Relaxed structures: Fm-3m Li2Se(111) on P63/mmc GaS(0001)

3 cells of Li2Se(111) on 4 of GaS(0001), with [11-2] along [11-20]; the film is strained by −1.8% and −1.8% in the plane and +0.8% along its normal. The learned potential PET-MAD placed the film on the substrate, for up to three pairs of terminations. DFT then relaxed up to 6 Å on each side of the interface, with the rest of the substrate held and the rest of the film rigid, and the same atoms of each slab alone.

The interface (24 Ga, 36 Li, 24 S and 18 Se atoms), relaxed in r2SCAN+rVV10:
102
Lattice="7.1568 0 0 -3.5784 6.198 0 0 0 56" pbc="T T F"
S 0 2.069 7.178
S 3.578 2.069 7.178
S -1.789 5.168 7.178
S 1.789 5.168 7.178
Ga 1.789 1.036 8.259
Ga 5.368 1.036 8.259
Ga 0 4.135 8.259
Ga 3.578 4.135 8.259
Ga 1.791 1.032 10.704
Ga 5.37 1.032 10.704
Ga 0.002 4.131 10.704
Ga 3.58 4.131 10.704
S 0 2.066 11.781
S 3.578 2.066 11.781
S -1.789 5.165 11.781
S 1.789 5.165 11.781
S 1.789 1.033 14.932
S 5.368 1.033 14.932
S 0 4.132 14.932
S 3.578 4.132 14.932
Ga 0 2.066 16.005
Ga 3.578 2.066 16.005
Ga -1.789 5.165 16.005
Ga 1.789 5.165 16.005
Ga 0 2.066 18.442
Ga 3.578 2.066 18.442
Ga -1.789 5.165 18.442
Ga 1.789 5.165 18.442
S 1.789 1.033 19.516
S 5.368 1.033 19.516
S 0 4.132 19.516
S 3.578 4.132 19.516
S 0 2.066 22.667
S 3.578 2.066 22.667
S -1.789 5.165 22.667
S 1.789 5.165 22.667
Ga 1.787 1.033 23.733
Ga 5.365 1.036 23.743
Ga 0.007 4.131 23.734
Ga 3.577 4.131 23.737
Ga 1.779 1.03 26.164
Ga 5.364 1.044 26.183
Ga 0.014 4.123 26.167
Ga 3.577 4.13 26.171
S -1.776 5.15 27.226
S -0.003 2.065 27.262
S 3.556 2.065 27.252
S 1.8 5.178 27.254
Li 2.465 5.609 30.019
Li 2.5 1.498 30.054
Li -1.098 3.56 30.076
Se 4.878 1.486 30.799
Se 1.288 3.549 30.8
Se -2.299 5.631 30.811
Li 0.096 1.484 31.715
Li 3.672 3.559 31.713
Li 0.099 5.623 31.712
Li 4.869 1.488 33.397
Li 1.288 3.553 33.397
Li -2.293 5.623 33.4
Se 0.095 1.49 34.298
Se 3.674 3.553 34.294
Se 0.096 5.62 34.293
Li 2.481 1.489 35.17
Li -1.098 3.555 35.17
Li 2.481 5.621 35.17
Li 0.096 1.486 36.881
Li 3.675 3.552 36.881
Li 0.096 5.618 36.881
Se 2.482 1.488 37.757
Se -1.096 3.554 37.757
Se 2.482 5.62 37.757
Li 4.866 1.489 38.635
Li 1.288 3.555 38.635
Li -2.29 5.621 38.635
Li 2.482 1.486 40.345
Li -1.096 3.552 40.345
Li 2.482 5.618 40.345
Se 4.868 1.488 41.222
Se 1.29 3.554 41.222
Se -2.289 5.62 41.222
Li 0.095 1.489 42.099
Li 3.674 3.555 42.099
Li 0.095 5.621 42.099
Li 4.868 1.486 43.81
Li 1.289 3.552 43.81
Li -2.289 5.618 43.81
Se 0.094 1.487 44.666
Se 3.672 3.553 44.666
Se 0.094 5.619 44.666
Li 2.479 1.487 45.554
Li -1.1 3.553 45.554
Li 2.479 5.619 45.554
Li 0.098 1.491 47.238
Li 3.676 3.557 47.238
Li 0.098 5.623 47.238
Se 2.48 1.488 48.154
Se -1.098 3.554 48.154
Se 2.48 5.62 48.154
Li 4.865 1.49 48.866
Li 1.286 3.556 48.866
Li -2.292 5.622 48.866

The strained slab of Fm-3m Li2Se(111) alone (36 Li and 18 Se atoms), relaxed in r2SCAN+rVV10:
54
Lattice="7.1568 0 0 -3.5784 6.198 0 0 0 32" pbc="T T F"
Li 2.484 1.483 6.628
Li -1.097 3.547 6.629
Li 2.485 5.618 6.634
Se 4.868 1.482 7.339
Se 1.291 3.548 7.336
Se -2.287 5.613 7.339
Li 0.093 5.614 8.247
Li 0.101 1.484 8.251
Li 3.675 3.549 8.25
Li 4.865 1.486 9.933
Li 1.287 3.553 9.932
Li -2.29 5.617 9.933
Se 0.094 1.485 10.819
Se 3.671 3.551 10.819
Se 0.094 5.616 10.819
Li 2.478 1.487 11.676
Li -1.1 3.553 11.676
Li 2.478 5.619 11.676
Li 0.094 1.484 13.387
Li 3.672 3.55 13.387
Li 0.094 5.616 13.387
Se 2.48 1.486 14.263
Se -1.099 3.552 14.263
Se 2.48 5.618 14.263
Li 4.864 1.487 15.141
Li 1.285 3.553 15.141
Li -2.293 5.619 15.141
Li 2.479 1.484 16.851
Li -1.099 3.55 16.851
Li 2.479 5.616 16.851
Se 4.865 1.486 17.728
Se 1.287 3.552 17.728
Se -2.292 5.618 17.728
Li 0.092 1.487 18.605
Li 3.671 3.553 18.605
Li 0.092 5.619 18.605
Li 4.865 1.484 20.316
Li 1.286 3.55 20.316
Li -2.292 5.616 20.316
Se 0.091 1.485 21.173
Se 3.67 3.551 21.173
Se 0.091 5.617 21.173
Li 2.476 1.485 22.06
Li -1.102 3.551 22.06
Li 2.476 5.617 22.06
Li 0.095 1.489 23.744
Li 3.674 3.555 23.744
Li 0.095 5.621 23.744
Se 2.477 1.487 24.66
Se -1.101 3.553 24.66
Se 2.477 5.619 24.66
Li 4.862 1.488 25.372
Li 1.284 3.554 25.372
Li -2.295 5.62 25.372
